Relaxed surfaces of InGa7N8 (Cm)

Miller indices refer to the conventional cell with roughly a = 10.6 Å, b = 6.5 Å, c = 7.8 Å, beta = 133.2°. A slab's termination, or an adsorbate's site, needn't be the most stable one. Unless it was free, the lattice is the bulk crystal's, which may come from another functional.

A (31-1) slab (28 Ga, 4 In and 32 N atoms), relaxed in r2SCAN with the first 28 atoms held:
64
Lattice="6.4596 0 0 1.6141 9.8932 0 0 0 25.2061" pbc="T T F"
Ga 1.639 0.616 10.351
Ga 4.836 0.63 10.404
N 6.471 1.746 10.409
N 3.233 1.769 10.423
Ga 1.627 5.157 10.622
In 4.836 5.154 10.605
N 6.561 4.699 11.705
N 3.133 4.712 11.75
Ga 1.605 8.109 11.814
Ga 4.863 8.144 11.833
N 3.223 9.189 11.779
N 6.474 9.273 11.921
Ga 3.223 2.811 12.092
Ga 6.475 2.807 12.097
N 4.841 2.332 13.113
N 1.626 2.46 13.109
Ga 6.478 5.771 13.321
Ga 3.215 5.786 13.374
N 1.612 6.924 13.393
N 4.85 6.902 13.379
In 1.602 0.416 13.575
Ga 4.852 0.419 13.592
N 6.448 4.451 14.749
N 4.941 9.855 14.675
N 7.972 9.868 14.72
Ga 1.628 3.406 14.803
Ga 4.83 3.372 14.784
N 3.239 4.535 14.89
In 1.661 9.569 6.917
N 1.101 1.809 7.501
N 2.324 1.822 7.541
N 6.472 6.453 7.528
Ga 4.877 5.556 7.632
N 3.268 6.424 7.568
Ga 1.633 5.622 7.733
Ga 4.778 9.85 7.851
N 4.892 3.898 8.653
N 3.195 9.387 8.728
N 6.439 9.537 8.653
Ga 3.203 3.033 8.928
Ga 6.57 2.975 8.905
N 1.643 4.151 8.986
Ga 6.475 7.627 9.096
Ga 3.233 7.558 9.17
N 1.596 7.069 10.149
N 4.884 7.203 10.128
Ga 1.612 7.948 15.078
Ga 4.847 7.942 15.064
N 3.233 7.453 16.085
N 6.456 7.601 16.077
Ga 3.237 1.051 16.349
N 1.613 2.118 16.307
N 4.837 2.147 16.344
Ga 6.445 1.025 16.355
Ga 3.239 5.501 16.664
In 6.458 5.604 16.702
Ga 3.232 8.772 17.513
Ga 6.453 8.853 17.537
N 1.751 5.021 17.681
N 4.715 5.055 17.719
N 1.631 9.649 17.814
N 4.823 9.673 17.809
Ga 1.224 3.278 17.863
Ga 5.233 3.308 17.879

A (31-2) slab (28 Ga, 4 In and 32 N atoms), relaxed in r2SCAN with the first 28 atoms held:
64
Lattice="6.4596 0 0 -1.63 9.901 0 0 0 25.2929" pbc="T T F"
Ga -0.011 7.523 10.47
Ga 3.24 7.529 10.468
N 1.607 8.651 10.484
N 4.851 8.592 10.597
Ga 1.639 2.175 10.702
Ga 4.836 2.216 10.738
N 0.011 1.734 11.745
N 3.233 1.737 11.771
In 1.602 5.163 11.929
Ga 4.852 5.177 11.939
N -0.101 6.386 12.032
N 3.327 6.351 12
Ga 1.595 9.701 12.149
Ga 4.853 9.703 12.188
N 3.213 9.198 13.105
N 0.004 9.289 13.242
Ga 0.015 2.79 13.436
Ga 3.223 2.784 13.437
N 4.841 3.912 13.451
N 1.626 3.853 13.565
Ga 3.243 7.337 13.669
Ga -0.019 7.378 13.706
N 1.616 6.896 14.712
N 4.837 6.899 14.738
Ga 1.627 0.438 14.906
In 4.836 0.424 14.896
N 0.102 1.612 14.968
N 3.133 1.647 14.999
N 3.353 8.826 6.957
N 0.014 3.446 7.546
N 3.272 3.536 7.509
N 2.199 8.719 7.463
Ga 4.847 2.606 7.728
Ga 1.669 2.66 7.775
Ga 4.767 7.26 7.862
Ga 1.61 6.964 8.03
N -0.046 6.454 8.749
In 4.842 9.814 8.726
N 3.245 6.424 8.811
Ga 3.297 0.077 9.017
N 1.729 1.146 8.965
N 4.807 1.218 9.055
Ga -0.023 4.52 9.155
Ga 3.287 4.532 9.175
N 1.627 4.031 10.092
N 4.865 4.127 10.26
Ga 4.838 4.956 15.14
Ga 1.62 4.961 15.175
N -0.009 4.476 16.103
N 3.238 4.535 16.188
N -0.004 9.062 16.443
Ga 1.596 7.937 16.477
Ga 4.851 7.901 16.472
N 3.221 8.974 16.568
Ga 0.022 2.636 16.681
Ga 3.218 2.613 16.733
N 4.842 2.127 17.564
Ga 3.228 5.822 17.627
N 1.631 2.193 17.657
Ga 1.222 0.414 17.924
In -0.005 5.653 17.899
Ga 5.269 0.371 17.959
N 1.696 6.753 17.994
N 4.755 6.75 18.014

A (001) slab (14 Ga, 2 In and 16 N atoms), relaxed in RPBE with the first 20 atoms held:
32
Lattice="6.2842 0 0 -2.841 5.6053 0 0 0 23.8512" pbc="T T F"
In 6.163 0.074 5.936
N 4.414 1.149 5.879
N 0.023 3.846 6.029
Ga 1.593 2.882 6.278
Ga -1.396 2.775 6.823
Ga 0.337 5.596 6.823
N 1.508 1.064 6.888
N 3.175 3.78 6.888
Ga 0.879 1.409 8.783
N -0.832 2.457 8.789
Ga 2.584 4.184 8.783
N 0.876 5.237 8.789
N 2.351 2.416 9.622
Ga 4.042 1.377 9.718
Ga -0.591 4.223 9.721
N -2.301 5.273 9.73
N 4.56 1.059 11.641
In 1.716 2.806 11.622
N -0.119 3.933 11.625
Ga -2.833 5.6 11.651
Ga 3.105 0.02 12.543
Ga 4.83 2.827 12.543
N 1.382 0.968 12.647
N 3.205 3.935 12.647
N -0.836 2.447 14.492
N 0.883 5.245 14.492
Ga 0.864 1.374 14.599
Ga 2.608 4.213 14.599
Ga 3.846 1.498 15.081
Ga -0.72 4.302 15.102
N 2.289 2.454 15.332
N -2.272 5.256 15.429

A (001) slab with H added as an adsorbate (14 Ga, 1 H, 2 In and 16 N atoms, net moment 1 μB), relaxed in RPBE with the first 20 atoms held:
33
Lattice="6.2842 0 0 -2.841 5.6053 0 0 0 23.8512" pbc="T T F"
N -2.247 5.24 5.912
N 2.316 2.438 6.004
Ga 3.874 1.48 6.23
Ga -0.692 4.285 6.208
Ga 0.898 1.355 6.753
N -0.807 2.43 6.82
Ga 2.641 4.192 6.753
N 0.911 5.227 6.82
Ga 3.133 0.001 8.747
N 1.405 0.964 8.704
Ga 4.859 2.81 8.747
N 3.219 3.916 8.704
N 4.56 1.059 9.71
In 1.716 2.806 9.73
N -0.119 3.933 9.726
Ga -2.833 5.6 9.701
Ga 4.042 1.377 11.633
Ga -0.591 4.223 11.63
N -2.301 5.273 11.622
N 2.351 2.416 11.73
N -0.839 2.447 12.533
N 0.881 5.247 12.533
Ga 0.858 1.382 12.563
Ga 2.598 4.215 12.562
N 1.471 1.048 14.45
Ga -1.4 2.819 14.441
N 3.173 3.819 14.45
Ga 0.294 5.578 14.441
Ga 1.592 2.882 14.996
N 0.018 3.848 15.272
N 4.496 1.097 15.353
In -2.76 5.555 15.799
H 4.101 1.34 16.27

A (001) slab with H added as an adsorbate (14 Ga, 1 H, 2 In and 16 N atoms, net moment 0.8 μB), relaxed in RPBE with the first 20 atoms held:
33
Lattice="6.2842 0 0 -2.841 5.6053 0 0 0 23.8512" pbc="T T F"
In 6.163 0.074 5.936
N 4.414 1.149 5.879
N 0.023 3.846 6.029
Ga 1.593 2.882 6.278
Ga -1.396 2.775 6.823
Ga 0.337 5.596 6.823
N 1.508 1.064 6.888
N 3.175 3.78 6.888
Ga 0.879 1.409 8.783
N -0.832 2.457 8.789
Ga 2.584 4.184 8.783
N 0.876 5.237 8.789
N 2.351 2.416 9.622
Ga 4.042 1.377 9.718
Ga -0.591 4.223 9.721
N -2.301 5.273 9.73
N 4.56 1.059 11.641
In 1.716 2.806 11.622
N -0.119 3.933 11.625
Ga -2.833 5.6 11.651
Ga -1.432 2.83 12.566
Ga 0.272 5.604 12.567
N 1.386 0.956 12.662
N 3.218 3.937 12.661
Ga 0.875 1.415 14.537
N -0.831 2.451 14.488
Ga 2.577 4.185 14.535
N 0.881 5.239 14.489
Ga 3.865 1.487 15.051
N 2.302 2.446 15.336
N -2.262 5.25 15.416
Ga -0.53 4.186 15.489
H -2.518 5.407 16.399

A (001) slab (14 Ga, 2 In and 16 N atoms), relaxed in RPBE with the first 20 atoms held:
32
Lattice="6.2842 0 0 -2.841 5.6053 0 0 0 23.8512" pbc="T T F"
N -2.247 5.24 5.912
N 2.316 2.438 6.004
Ga 3.874 1.48 6.23
Ga -0.692 4.285 6.208
Ga 0.898 1.355 6.753
N -0.807 2.43 6.82
Ga 2.641 4.192 6.753
N 0.911 5.227 6.82
Ga 3.133 0.001 8.747
N 1.405 0.964 8.704
Ga 4.859 2.81 8.747
N 3.219 3.916 8.704
N 4.56 1.059 9.71
In 1.716 2.806 9.73
N -0.119 3.933 9.726
Ga -2.833 5.6 9.701
Ga 4.042 1.377 11.633
Ga -0.591 4.223 11.63
N -2.301 5.273 11.622
N 2.351 2.416 11.73
Ga 0.848 1.404 12.529
N -0.844 2.457 12.532
Ga 2.574 4.214 12.529
N 0.87 5.248 12.532
N 1.491 1.072 14.428
N 3.161 3.791 14.428
Ga 3.16 0.001 14.504
Ga 4.871 2.786 14.504
Ga 1.579 2.89 15.034
N 0.008 3.855 15.291
In 6.15 0.083 15.383
N 4.401 1.157 15.443
